Relaxed surfaces of TiO2 (Pbcn)

Miller indices refer to the conventional cell with roughly a = 4.5 Å, b = 5.5 Å, c = 4.9 Å. A slab's termination, or an adsorbate's site, needn't be the most stable one. Unless it was free, the lattice is the bulk crystal's, which may come from another functional.

A (111) slab (32 O and 16 Ti atoms), relaxed in r2SCAN+rVV10+U:
48
Lattice="6.6813 0 0 3.0833 6.4274 0 0 0 25.676" pbc="T T F"
O 3.219 5.813 7.426
O 7.337 5.575 7.746
O 5.23 3.78 7.802
O 2.257 3.346 8.298
Ti 5.527 0.337 8.389
O 6.964 1.807 8.428
Ti 6.984 3.895 8.367
Ti 3.788 4.553 8.569
Ti 2.072 1.515 9.006
O 4.017 1.461 9.188
O 5.027 6.05 9.43
O 9.088 5.783 9.84
O 6.83 4.075 10.209
O 4.218 3.851 10.51
O 2.034 2.057 10.744
Ti 4.031 2.129 11.08
Ti 5.466 5.344 11.119
O 5.878 1.671 11.293
O 3.868 0.049 11.491
Ti 7.201 2.94 11.735
Ti 8.804 6.061 11.692
O 4.068 6.129 12.091
O 8.636 4.298 12.304
O 5.997 4.096 12.655
O 3.768 2.331 13.021
O 1.128 2.129 13.372
O 5.697 0.299 13.585
Ti 2.564 3.488 13.941
Ti 0.961 0.366 13.984
O 5.896 6.378 14.186
O 3.886 4.756 14.383
Ti 4.298 1.083 14.557
Ti 5.733 4.298 14.596
O 7.731 4.37 14.932
O 5.547 2.576 15.166
O 2.934 2.352 15.467
O 0.677 0.645 15.837
O 4.738 0.377 16.246
O 5.747 4.967 16.488
Ti 7.693 4.913 16.67
Ti 5.977 1.874 17.107
O 2.8 4.621 17.248
Ti 2.781 2.533 17.309
Ti 4.237 6.091 17.287
O 7.507 3.082 17.378
O 2.428 0.852 17.93
O 4.534 2.647 17.874
O 6.546 0.614 18.25

A (132) slab (64 O and 32 Ti atoms), relaxed in r2SCAN+rVV10+U:
96
Lattice="8.652 0 0 -1.9835 10.1246 0 0 0 26.5454" pbc="T T F"
O -0.984 9.134 7.262
O 3.706 4.928 7.509
O 5.654 6.957 7.551
O 2.659 1.652 8.262
O 1.151 3.977 8.303
Ti 5.382 5.242 8.342
Ti 2.918 3.558 8.383
O 7.162 4.807 8.35
Ti 6.383 8.334 8.381
Ti 0.028 10.093 8.424
O 4.944 3.261 8.733
O 7.53 2.194 8.779
O 5.306 0.336 8.953
O 1.2 8.781 9.114
Ti -0.348 3.783 9.326
O -1.467 10.06 9.494
Ti 5.928 2 9.591
O -1.277 7.409 9.658
O 4.964 8.439 9.747
Ti 3.119 8.923 9.829
O 2.554 6.917 10.043
Ti 0.607 7.08 10.041
O 5.06 5.804 10.107
O 2.937 3.983 10.305
O 0.337 5.367 10.566
O 0.831 2.384 10.711
O 6.761 3.547 10.822
O 6.934 0.906 11.135
Ti 3.469 5.649 11.104
Ti 0.149 0.694 11.157
O 4.515 1.899 11.181
Ti 6.008 7.418 11.217
Ti 2.655 2.334 11.319
O 2.197 0.446 11.525
O 2.714 9.402 11.542
O 0.516 7.646 11.764
O 6.606 8.95 11.961
O 6.96 6.036 12.152
O 4.358 7.186 12.186
Ti 5.617 0.94 12.447
Ti 6.419 4.182 12.439
O 4.501 4.535 12.51
O 2.155 5.545 12.598
Ti 0.281 5.767 12.628
Ti 1.032 9.292 12.628
O 2.33 2.924 12.992
O -0.263 4.043 12.99
O 0.134 1.14 13.161
O 6.137 2.463 13.384
O 3.941 0.679 13.553
O 4.55 9.684 13.556
Ti 3.255 4.435 13.918
Ti 4.007 7.96 13.917
O 2.132 8.182 13.947
O -0.214 9.193 14.035
Ti 0.654 2.663 14.098
Ti 6.521 9.546 14.106
O -0.071 6.542 14.36
O 5.979 7.692 14.393
O 6.333 4.777 14.585
O 3.771 6.082 14.781
O 4.074 3.157 15.021
O 1.573 4.325 15.003
Ti 3.616 1.269 15.226
Ti 6.932 6.31 15.329
O 1.756 1.704 15.364
O 7.989 2.697 15.411
Ti 6.122 2.909 15.388
Ti 0.818 8.078 15.441
O 8.162 0.056 15.723
O 5.44 1.219 15.835
O 3.951 8.361 15.979
O 1.35 9.744 16.241
O -0.773 7.924 16.439
Ti 3.681 6.648 16.504
O 1.734 6.81 16.502
Ti 1.169 4.805 16.716
O -0.676 5.289 16.798
O 5.564 6.319 16.887
Ti 0.343 1.602 16.954
O 5.755 3.667 17.052
Ti 4.636 9.945 17.219
O 3.087 4.947 17.431
O 0.965 3.267 17.592
O 1.327 0.342 17.812
O 7.393 1.409 17.767
Ti 4.26 3.634 18.122
Ti 3.353 0.045 18.162
Ti 6.556 5.394 18.164
Ti -1.094 8.486 18.204
O 5.778 8.921 18.195
O 3.136 9.75 18.243
O 3.612 1.951 18.283
O 7.286 6.77 18.994
O 0.581 8.8 19.036
O 5.272 4.593 19.284

A (211) slab (48 O and 24 Ti atoms), relaxed in r2SCAN+rVV10+U:
72
Lattice="7.3659 0 0 -0.8387 8.6113 0 0 0 25.975" pbc="T T F"
O 5.626 0.357 7.073
O 6.168 3.801 7.061
Ti 5.417 2.087 7.635
O 3.643 3.121 7.636
O 2.699 7.422 7.844
O 0.061 6.697 7.934
Ti 6.527 5.138 8.19
O 4.797 5.903 8.363
O 6.96 1.973 8.62
Ti 3.473 4.576 8.621
Ti 4.285 7.959 8.556
O 4.521 1.131 9.09
O 1.791 5.117 9.135
Ti 1.382 7.229 9.089
O 1.873 0.488 9.487
O 6.671 4.403 9.869
O 5.798 8.187 9.99
Ti 3.103 1.816 10.111
O 4.015 3.641 10.134
Ti 0.132 1.312 10.155
O 3.084 7.313 10.308
O 1.466 2.774 10.519
O 0.469 6.547 10.833
Ti 1.06 4.611 10.971
O 6.067 2.115 11.244
Ti 5.491 4.063 11.392
O 5.099 5.906 11.511
Ti 6.39 7.35 11.675
O 3.467 1.249 11.751
O 0.735 0.446 11.984
O 2.499 5.096 12.002
Ti 3.372 6.83 12.021
O -0.184 4.243 12.379
O 4.674 8.227 12.484
Ti 5.288 1.43 12.809
O 4.562 3.394 12.887
O 1.965 7.61 13.088
Ti 2.078 0.962 13.166
O 1.854 2.776 13.491
O -0.655 6.761 13.596
O 6.631 1.946 13.991
Ti 3.155 4.173 13.954
O 4.029 5.907 13.973
O 3.899 1.143 14.224
Ti 0.137 3.653 14.3
O 1.428 5.097 14.464
Ti 1.036 6.941 14.583
O 1.299 0.277 14.73
Ti 5.467 6.393 15.004
O 6.058 4.456 15.142
O 5.062 8.23 15.456
O 3.443 3.691 15.667
Ti 7.234 1.08 15.82
O 2.512 7.363 15.841
Ti 4.262 0.576 15.864
O 0.729 2.816 15.985
O -0.144 6.6 16.106
O 5.493 1.905 16.488
O 4.736 5.887 16.84
O 2.845 1.261 16.885
Ti 5.145 3.774 16.886
O 0.405 0.419 17.355
Ti 2.242 3.044 17.419
Ti 3.054 6.428 17.354
O 1.731 5.1 17.612
Ti 0 5.865 17.785
O 6.466 4.306 18.041
O 3.828 3.582 18.131
Ti 1.949 0.305 18.34
O 2.884 7.883 18.339
O 1.739 2.035 18.902
O 0.359 7.202 18.914

A (130) slab (48 O and 24 Ti atoms), relaxed in r2SCAN+rVV10+U:
72
Lattice="4.903 0 0 0 14.6841 0 0 0 24.8286" pbc="T T F"
O 2.905 4.595 7.385
O 4.449 11.937 7.385
O 0.78 0.133 7.705
O 1.671 7.475 7.705
O 4.681 2.439 8.23
Ti 1.797 5.773 8.16
O 2.674 9.781 8.23
Ti 0.655 13.115 8.16
Ti 3.724 3.766 8.848
Ti 3.631 11.108 8.848
O 0.322 5.012 8.916
O 2.129 12.354 8.916
Ti 1.14 1.43 9.03
Ti 1.311 8.772 9.03
O 2.845 0.461 9.232
O 4.509 7.803 9.232
O 2.068 3.041 9.583
O 0.383 10.383 9.583
O 2.697 5.562 9.844
O 4.657 12.904 9.844
O 0.379 0.761 10.565
Ti 3.774 7.099 10.624
O 2.072 8.103 10.565
Ti 3.58 14.441 10.624
O 4.469 3.506 10.826
Ti 1.17 4.506 10.763
O 2.886 10.848 10.826
Ti 1.282 11.848 10.763
O 0.409 6.141 11.376
O 2.042 13.483 11.376
O 2.836 1.209 11.808
O 4.519 8.551 11.808
O 2.062 3.881 12.258
O 0.39 11.223 12.258
Ti 1.197 0.322 12.441
Ti 3.649 2.811 12.387
Ti 1.254 7.664 12.441
Ti 3.706 10.153 12.387
O 2.841 6.595 12.571
O 4.513 13.937 12.571
O 0.384 1.924 13.021
O 2.067 9.266 13.021
O 4.494 4.334 13.453
O 2.861 11.676 13.453
O 0.434 6.97 14.002
O 2.017 14.312 14.002
Ti 3.733 5.969 14.065
Ti 3.621 13.311 14.065
Ti 1.129 3.376 14.204
Ti 1.323 10.718 14.204
O 2.831 2.372 14.264
O 4.524 9.714 14.264
O 2.206 4.914 14.984
O 0.246 12.256 14.984
O 4.52 0.092 15.246
O 2.835 7.434 15.246
O 0.394 2.672 15.597
O 2.058 10.014 15.597
Ti 3.592 1.703 15.799
Ti 3.763 9.045 15.799
O 4.581 5.463 15.913
O 2.774 12.805 15.913
Ti 1.179 6.71 15.981
Ti 1.272 14.052 15.981
O 2.229 0.694 16.598
O 0.222 8.037 16.598
Ti 3.106 4.702 16.669
Ti 4.248 12.044 16.669
O 3.232 3.001 17.124
O 4.123 10.343 17.124
O 1.998 5.88 17.443
O 0.454 13.223 17.443

A (132) slab (64 O and 32 Ti atoms), relaxed in r2SCAN+rVV10+U:
96
Lattice="8.652 0 0 -1.9835 10.1246 0 0 0 27.9913" pbc="T T F"
O 6.638 8.091 7.663
O 4.815 5.776 8.068
O 3.215 3.205 8.482
O 7.712 0.527 8.555
Ti -1.534 9.574 8.623
Ti 5.907 7.009 8.961
O 6.74 2.95 9.078
Ti 3.594 4.889 9.078
O 2.202 0.266 9.215
O 4.904 0.999 9.288
Ti 3.264 1.764 9.653
O 0.604 7.625 9.681
O 7.153 5.856 9.758
Ti 6.591 1.249 9.885
O 4.383 7.25 10.087
O 6.693 8.637 10.059
O 2.172 5.418 10.257
Ti 6.6 4.054 10.446
O 4.609 4.369 10.489
Ti 0.371 5.991 10.536
Ti 0.938 9.134 10.685
O 2.334 2.863 10.939
O -0.148 4.07 10.861
O 0.018 1.166 11.063
O 4.624 9.668 11.31
O 3.633 0.74 11.447
O 6.292 2.416 11.415
Ti 4.06 7.821 11.754
O 2.154 8.214 11.809
Ti 0.704 2.707 11.867
Ti 6.415 9.579 11.862
Ti 3.224 4.437 12.006
O -0.277 9.121 11.99
O -0.028 6.532 12.222
O 5.967 7.677 12.333
O 6.401 4.749 12.466
O 3.774 6.076 12.628
O 4.161 3.122 12.93
O 1.589 4.302 12.921
Ti 3.615 1.26 13.218
O 1.734 1.635 13.286
Ti 6.227 2.997 13.28
Ti 6.903 6.352 13.274
O 8.052 2.654 13.385
Ti 0.881 8.058 13.399
O 8.138 0.027 13.657
O 5.577 1.149 13.667
O 3.957 8.355 13.891
O 1.442 9.66 14.1
O 1.806 6.741 14.324
O -0.756 7.863 14.334
O -0.669 5.236 14.606
Ti 4.518 9.956 14.593
Ti 0.479 1.538 14.718
Ti 1.155 4.893 14.711
O 5.648 6.255 14.706
Ti 3.768 6.63 14.773
O 5.794 3.588 15.07
O 3.221 4.768 15.062
O 3.609 1.815 15.363
O 0.981 3.141 15.526
O 1.416 0.213 15.658
O 7.411 1.358 15.769
Ti 4.158 3.453 15.985
O 5.676 8.894 16.001
Ti 6.678 5.183 16.124
Ti -1.016 8.435 16.13
Ti 3.322 0.069 16.237
O 3.245 9.801 16.182
O 3.75 7.15 16.544
O 1.091 5.474 16.577
O 0.775 8.346 16.682
O -1.288 6.724 16.928
O 7.531 3.82 17.131
O 5.049 5.027 17.052
Ti 4.461 8.881 17.306
Ti 7.012 1.899 17.456
O 2.773 3.521 17.502
Ti 0.782 3.836 17.545
O 5.211 2.472 17.734
O 2.999 0.641 17.904
O -1.294 9.377 17.932
Ti 0.791 6.641 18.106
O 0.23 2.034 18.233
O 6.778 0.265 18.31
Ti 4.118 6.126 18.339
O 2.478 6.891 18.703
O 5.181 7.624 18.776
Ti 3.789 3.001 18.913
O 0.643 4.94 18.913
Ti 1.476 0.881 19.03
O -0.329 7.363 19.436
Ti 6.933 8.44 19.368
O 4.168 4.685 19.51
O 2.568 2.114 19.924
O -1.239 9.923 20.328

A (031) slab (48 O and 24 Ti atoms), relaxed in r2SCAN+rVV10+U:
72
Lattice="4.5388 0 0 0 15.7026 0 0 0 25.7879" pbc="T T F"
O 0.896 1.449 7.446
O 1.515 14.195 7.773
O 1.245 11.481 8.239
Ti 1.883 0.153 8.344
O 3.437 4.13 8.296
Ti 4.462 2.622 8.516
O 0.648 8.656 8.54
O 3.191 1.431 9.047
O 1.153 5.955 8.994
Ti 2.095 12.901 9.053
Ti 0.192 10.322 9.172
O 3.303 14.527 9.382
O 1.247 3.135 9.662
Ti 2.355 4.786 9.665
Ti 0.219 7.356 9.777
O 3.495 11.735 9.779
O 1.083 0.397 9.996
O 3.435 8.973 10.176
O 0.991 13.292 10.472
O 3.369 6.171 10.558
O 1.053 10.526 10.804
Ti 4.355 14.841 10.793
Ti 2.271 1.833 10.855
O 3.396 3.362 10.971
O 1.273 7.714 11.23
O 1.304 4.955 11.576
Ti 2.381 9.306 11.573
Ti 4.451 11.975 11.64
O 3.433 0.591 11.653
O 3.424 13.549 11.986
O 1.043 2.123 12.2
Ti 2.387 6.349 12.332
Ti 0.071 3.807 12.364
O 3.311 10.762 12.42
O 0.975 15.099 12.606
O 3.359 8.003 12.749
O 1.18 12.293 13.039
O 3.563 5.196 13.182
Ti 4.468 0.785 13.424
O 1.228 9.534 13.368
Ti 2.152 13.946 13.456
O 3.496 2.469 13.588
O 1.115 6.746 13.801
O 1.106 4.002 14.135
Ti 0.088 8.32 14.148
Ti 2.157 10.99 14.215
O 3.235 15.341 14.211
O 3.266 12.582 14.558
O 1.142 1.231 14.817
Ti 2.267 2.76 14.933
Ti 0.183 5.455 14.995
O 3.486 9.77 14.984
O 1.17 14.125 15.23
O 3.548 7.003 15.316
O 1.104 11.322 15.612
O 3.456 4.195 15.792
O 1.044 8.56 16.009
Ti 4.319 12.939 16.011
O 3.291 1.458 16.125
Ti 2.184 15.509 16.123
O 1.236 5.768 16.406
Ti 4.346 9.973 16.616
O 1.348 3.161 16.741
Ti 2.444 7.394 16.735
O 3.385 14.341 16.794
O 3.89 11.639 17.248
Ti 0.077 1.971 17.272
Ti 2.656 4.44 17.444
O 1.102 0.462 17.492
O 3.294 8.814 17.549
O 3.024 6.101 18.014
O 3.643 3.144 18.342

A (110) slab (24 O and 12 Ti atoms), relaxed in r2SCAN+rVV10+U:
36
Lattice="4.903 0 0 0 7.1287 0 0 0 24.1204" pbc="T T F"
O 0.286 0.17 7.435
O 2.166 3.734 7.435
O 2.844 1.123 8.07
O 4.51 4.687 8.07
Ti 3.55 2.908 8.239
Ti 3.805 6.473 8.239
O 0.416 2.409 8.91
O 2.035 5.973 8.91
Ti 1.212 0.711 8.959
Ti 1.24 4.276 8.959
O 2.836 3.366 9.835
O 4.519 6.93 9.835
O 2.059 0.828 10.838
O 0.392 4.392 10.838
Ti 3.733 3.535 11.611
Ti 3.621 7.099 11.611
O 4.51 1.831 11.655
O 2.845 5.396 11.655
Ti 1.282 1.379 12.509
O 2.058 3.082 12.465
Ti 1.17 4.943 12.509
O 0.393 6.646 12.465
O 2.844 0.521 13.283
O 4.511 4.086 13.283
O 0.384 1.548 14.286
O 2.067 5.112 14.286
Ti 3.691 0.638 15.161
O 2.868 2.505 15.211
Ti 3.663 4.202 15.161
O 4.487 6.069 15.211
Ti 1.098 2.005 15.882
Ti 1.353 5.57 15.882
O 2.059 0.226 16.051
O 0.393 3.79 16.051
O 4.617 1.179 16.685
O 2.737 4.743 16.685

A (230) slab (64 O and 32 Ti atoms), relaxed in r2SCAN+rVV10+U:
96
Lattice="4.903 0 0 0 17.5007 0 0 0 26.0498" pbc="T T F"
O 0.667 16.682 7.216
O 2.165 7.434 7.644
O 2.685 4.769 7.726
O 4.449 13.748 7.729
O 1.522 2.331 7.754
Ti 0.639 15.104 8.121
Ti 1.384 0.599 8.183
Ti 3.51 6.252 8.213
O 0.222 10.912 8.433
O 4.484 8.206 8.491
O 2.981 17.29 8.51
Ti 1.274 3.948 8.693
O 0.373 5.721 8.669
Ti 3.758 9.838 9.027
O 2.118 14.44 8.984
O 4.473 3.182 9.226
Ti 1.222 7.567 9.154
O 2.789 11.695 9.182
Ti 3.672 13.309 9.375
O 1.998 9.292 9.575
O 0.447 0.445 9.767
O 4.672 15.301 9.785
O 2.798 6.508 9.921
Ti 1.156 11.097 9.992
Ti 3.655 17.049 10.182
O 0.405 12.838 10.305
O 2.025 3.844 10.377
O 2.846 1.223 10.735
O 4.486 10.04 10.682
Ti 3.724 2.958 10.776
Ti 1.358 14.552 10.978
O 2.107 16.28 11.028
O 0.371 7.343 11.154
O 2.93 13.623 11.283
O 4.498 4.704 11.451
Ti 3.7 6.383 11.593
Ti 1.231 0.626 11.678
O 0.399 2.281 11.782
O 2.056 10.87 11.859
O 4.537 17.077 12.041
O 2.833 8.177 12.172
Ti 1.227 4.068 12.338
O 2.044 5.753 12.48
Ti 3.618 9.872 12.456
O 0.422 14.394 12.57
O 2.816 3.097 12.754
Ti 1.176 7.561 12.91
O 4.509 11.704 12.86
Ti 3.727 13.393 13.14
O 0.394 9.25 13.189
O 2.087 0.357 13.296
O 4.481 6.56 13.48
Ti 1.285 11.082 13.593
O 2.859 15.201 13.57
Ti 3.676 16.886 13.712
O 2.07 12.777 13.878
O 0.366 3.877 14.009
O 2.847 10.084 14.191
O 4.504 1.173 14.268
Ti 3.672 2.828 14.371
Ti 1.203 14.571 14.456
O 0.405 16.25 14.598
O 1.973 7.331 14.767
O 4.532 13.611 14.896
O 2.796 4.674 15.021
Ti 3.545 6.402 15.072
Ti 1.179 0.495 15.274
O 2.057 2.231 15.315
O 0.417 10.914 15.368
O 4.498 8.116 15.745
O 2.878 17.11 15.673
Ti 1.248 3.905 15.868
Ti 3.747 9.857 16.058
O 2.105 14.446 16.128
O 4.456 3.008 16.282
O 0.231 5.653 16.265
O 2.905 11.662 16.475
Ti 1.231 7.645 16.675
O 0.43 0.271 16.824
O 2.114 9.258 16.868
Ti 3.681 13.387 16.896
Ti 1.145 11.116 17.023
O 2.785 6.514 17.066
O 4.53 15.233 17.381
Ti 3.629 17.006 17.357
O 1.922 3.664 17.539
O 4.681 10.042 17.617
O 0.419 12.748 17.559
Ti 1.393 14.702 17.836
Ti 3.519 2.855 17.866
Ti 4.264 5.85 17.929
O 3.381 1.123 18.295
O 0.454 7.206 18.321
O 2.218 16.185 18.324
O 2.738 13.52 18.406
O 4.236 4.272 18.834

A (021) slab (40 O and 20 Ti atoms), relaxed in r2SCAN+rVV10+U:
60
Lattice="4.5388 0 0 0 11.2417 0 0 0 25.9535" pbc="T T F"
O 0.592 4.734 7.26
O 1.678 10.355 7.26
O 0.975 1.961 7.359
O 1.295 7.582 7.359
Ti 2.063 0.704 8.086
Ti 0.206 6.325 8.086
Ti 0.114 3.29 8.335
Ti 2.155 8.91 8.335
O 3.265 2.025 8.904
O 3.397 4.862 8.932
O 3.544 7.645 8.904
O 3.411 10.483 8.932
O 1.218 0.666 9.752
O 1.212 3.454 9.812
O 1.051 6.287 9.752
O 1.058 9.075 9.812
Ti 2.337 4.978 10.35
Ti 4.471 10.599 10.35
Ti 2.302 1.986 10.775
Ti 4.506 7.607 10.775
O 3.318 3.508 11.324
O 3.491 9.129 11.324
O 3.494 0.678 11.402
O 3.314 6.299 11.402
O 1.045 2.106 12.194
O 1.228 4.954 12.176
O 1.224 7.727 12.194
O 1.042 10.575 12.176
Ti 0.034 3.668 12.769
Ti 2.235 9.288 12.769
Ti 4.504 0.609 13.184
Ti 2.304 6.23 13.184
O 3.493 2.171 13.759
O 3.497 4.943 13.777
O 3.315 7.791 13.759
O 3.311 10.564 13.777
O 1.221 0.769 14.63
O 1.044 3.599 14.551
O 1.048 6.39 14.63
O 1.225 9.22 14.551
Ti 2.237 2.291 15.178
Ti 0.032 7.912 15.178
Ti 0.068 4.92 15.603
Ti 2.201 10.541 15.603
O 3.327 0.823 16.142
O 3.481 6.444 16.142
O 3.32 3.611 16.202
O 3.488 9.232 16.202
O 1.274 2.252 17.049
O 1.128 5.035 17.021
O 0.995 7.873 17.049
O 1.141 10.656 17.021
Ti 4.425 0.987 17.618
Ti 2.384 6.608 17.618
Ti 2.475 3.572 17.867
Ti 4.333 9.193 17.867
O 3.564 2.316 18.594
O 3.244 7.937 18.594
O 2.861 5.164 18.693
O 3.947 10.785 18.693

A (001) slab (24 O and 12 Ti atoms), relaxed in r2SCAN+rVV10+U:
36
Lattice="4.5388 0 0 0 5.497 0 0 0 28.6171" pbc="T T F"
O 3.489 2.308 7.389
O 3.319 5.057 7.389
Ti 4.301 0.914 8.218
Ti 2.507 3.663 8.218
O 1.288 2.093 8.931
O 0.981 4.841 8.931
O 3.495 0.719 9.842
O 3.313 3.468 9.842
Ti 2.153 1.876 10.595
Ti 0.117 4.624 10.595
O 1.035 0.663 11.454
O 1.235 3.411 11.454
O 3.296 2.124 12.25
O 3.512 4.872 12.25
Ti 4.47 0.963 13.099
Ti 2.338 3.711 13.099
O 1.22 2.104 13.911
O 1.049 4.853 13.911
O 3.49 0.644 14.706
O 3.318 3.393 14.706
Ti 2.201 1.786 15.518
Ti 0.069 4.534 15.518
O 1.026 0.625 16.367
O 1.243 3.373 16.367
O 3.304 2.086 17.163
O 3.504 4.834 17.163
Ti 4.422 0.873 18.022
Ti 2.386 3.621 18.022
O 1.226 2.029 18.775
O 1.044 4.778 18.775
O 3.558 0.656 19.686
O 3.251 3.404 19.686
Ti 2.032 1.834 20.399
Ti 0.237 4.583 20.399
O 1.22 0.44 21.228
O 1.05 3.189 21.228

A (032) slab (56 O and 28 Ti atoms), relaxed in r2SCAN+rVV10+U:
84
Lattice="4.5388 0 0 0 18.3637 0 0 0 25.7437" pbc="T T F"
O 1.73 18.022 7.248
O 0.912 2.504 7.669
O 0.59 5.252 7.938
Ti 2.032 1.219 8.229
O 1.27 8.048 8.383
O 3.505 15.277 8.377
Ti 2.431 16.748 8.395
O 1.619 10.789 8.627
Ti 0.089 3.716 8.85
Ti 0.192 6.712 8.964
O 1.061 13.613 9.016
O 3.477 18.133 8.955
O 3.22 2.416 9.229
Ti 2.115 9.236 9.532
O 3.382 5.171 9.615
Ti 2.076 12.224 9.646
O 1.056 16.475 9.572
O 1.233 0.923 9.887
O 3.515 7.918 9.946
Ti 4.483 14.753 9.877
O 1.189 3.672 10.323
O 3.393 10.714 10.269
Ti 0.011 17.866 10.495
O 1.031 6.48 10.608
O 3.311 13.452 10.613
O 1.024 9.231 11.005
O 3.476 16.324 10.962
Ti 2.328 2.101 11.06
Ti 2.323 5.114 11.06
O 1.211 12.038 11.27
O 3.506 0.742 11.54
Ti 4.426 10.706 11.738
O 1.255 14.794 11.662
O 3.313 3.538 11.84
Ti 4.423 7.683 11.752
O 1.056 17.667 12.108
O 3.29 6.296 12.229
Ti 2.307 13.298 12.425
Ti 2.228 16.212 12.364
O 1.052 2.033 12.525
O 3.448 9.113 12.526
O 1.207 4.846 12.851
O 3.477 11.872 12.893
O 1.179 7.605 13.218
O 3.322 14.685 13.218
Ti 0.038 3.42 13.318
Ti 4.498 0.506 13.379
O 1.02 10.422 13.515
O 3.325 17.414 13.636
O 1.043 13.18 13.904
Ti 2.156 6.012 14.006
Ti 2.154 9.036 13.991
O 3.524 1.924 14.081
O 1.237 15.977 14.204
O 3.48 4.68 14.474
O 3.293 7.487 14.739
Ti 0.053 11.604 14.683
Ti 0.058 14.617 14.683
O 1.207 0.394 14.781
O 1.042 3.266 15.131
O 3.3 10.238 15.135
Ti 2.28 17.215 15.248
O 3.459 13.046 15.421
O 1.123 6.004 15.475
O 1.246 8.8 15.798
Ti 2.213 1.965 15.867
O 3.503 15.796 15.856
Ti 4.346 4.494 16.098
O 1.112 11.548 16.129
O 3.325 0.243 16.172
Ti 4.384 7.482 16.212
O 0.951 14.303 16.514
O 3.331 3.105 16.728
Ti 2.461 10.006 16.78
O 1.207 16.949 16.789
Ti 2.358 13.002 16.893
O 3.888 5.929 17.117
Ti 0.162 18.334 17.348
O 1.236 1.441 17.366
O 3.54 8.67 17.361
Ti 4.302 15.5 17.515
O 2.859 11.466 17.806
O 3.182 14.214 18.074
O 4 17.059 18.496

A (013) slab (56 O and 28 Ti atoms), relaxed in r2SCAN+rVV10+U:
84
Lattice="4.5388 0 0 0 17.2045 0 0 0 26.8903" pbc="T T F"
O 3.551 1.701 7.298
Ti 2.29 2.901 7.98
O 1.065 4.339 7.974
O 3.175 16.245 8.109
O 3.504 6.105 8.449
Ti 4.209 0.47 8.547
O 1.297 1.761 8.928
O 3.459 13.619 8.904
O 1.683 8.865 9.125
O 3.313 3.408 9.369
Ti 0.031 4.896 9.363
Ti 2.474 7.25 9.442
Ti 2.444 15.089 9.36
O 3.376 10.983 9.633
O 0.888 16.418 9.649
Ti 4.289 12.527 10.114
O 3.475 0.806 10.172
O 1.03 6.376 10.163
O 1.254 13.828 10.448
O 3.527 8.215 10.59
Ti 2.312 9.885 10.554
Ti 2.206 2.18 10.756
O 1.234 3.822 10.885
O 3.265 15.386 10.95
O 3.411 5.588 11.145
O 0.972 11.187 11.173
Ti 0.08 16.696 11.342
O 3.453 12.742 11.71
O 1.023 1.182 11.756
Ti 0.033 7.126 11.755
O 1.271 8.528 11.996
O 3.304 2.862 12.103
Ti 2.103 14.059 12.155
Ti 2.267 4.634 12.257
O 3.277 10.07 12.418
O 1.2 15.788 12.512
Ti 0.042 11.322 12.85
O 3.473 0.214 12.866
O 1.025 5.897 12.902
Ti 4.527 1.894 13.33
O 3.489 7.405 13.269
O 0.982 13.129 13.261
O 1.22 3.294 13.621
Ti 2.257 8.804 13.56
O 3.252 14.774 13.63
O 3.295 4.801 13.988
O 1.204 10.484 14.024
Ti 2.311 16.581 14.041
O 3.469 12.115 14.378
O 1.008 0.628 14.472
Ti 4.537 6.064 14.633
Ti 4.372 13.844 14.735
O 1.035 7.836 14.787
O 3.54 2.17 14.894
Ti 2.302 3.572 15.135
O 3.292 9.516 15.135
O 1.183 15.16 15.181
Ti 2.349 11.207 15.548
O 1.141 5.111 15.745
O 3.242 16.716 15.718
O 0.995 12.517 15.94
O 3.504 6.876 16.006
Ti 4.476 8.518 16.134
Ti 0.042 0.813 16.337
O 1.257 2.483 16.3
O 3.523 14.075 16.442
O 3.3 4.322 16.727
O 1.206 9.892 16.719
Ti 2.02 15.376 16.776
O 3.158 11.485 17.242
O 1.106 16.92 17.257
Ti 0.205 3.448 17.448
Ti 2.3 5.803 17.528
O 1.044 7.29 17.522
Ti 0.174 12.814 17.53
O 3.953 1.833 17.766
O 3.567 8.937 17.962
O 1.19 14.284 17.987
Ti 1.939 10.228 18.344
O 1.235 4.593 18.441
O 0.906 11.657 18.781
O 3.335 6.359 18.916
Ti 0.02 7.797 18.911
O 1.282 8.997 19.592
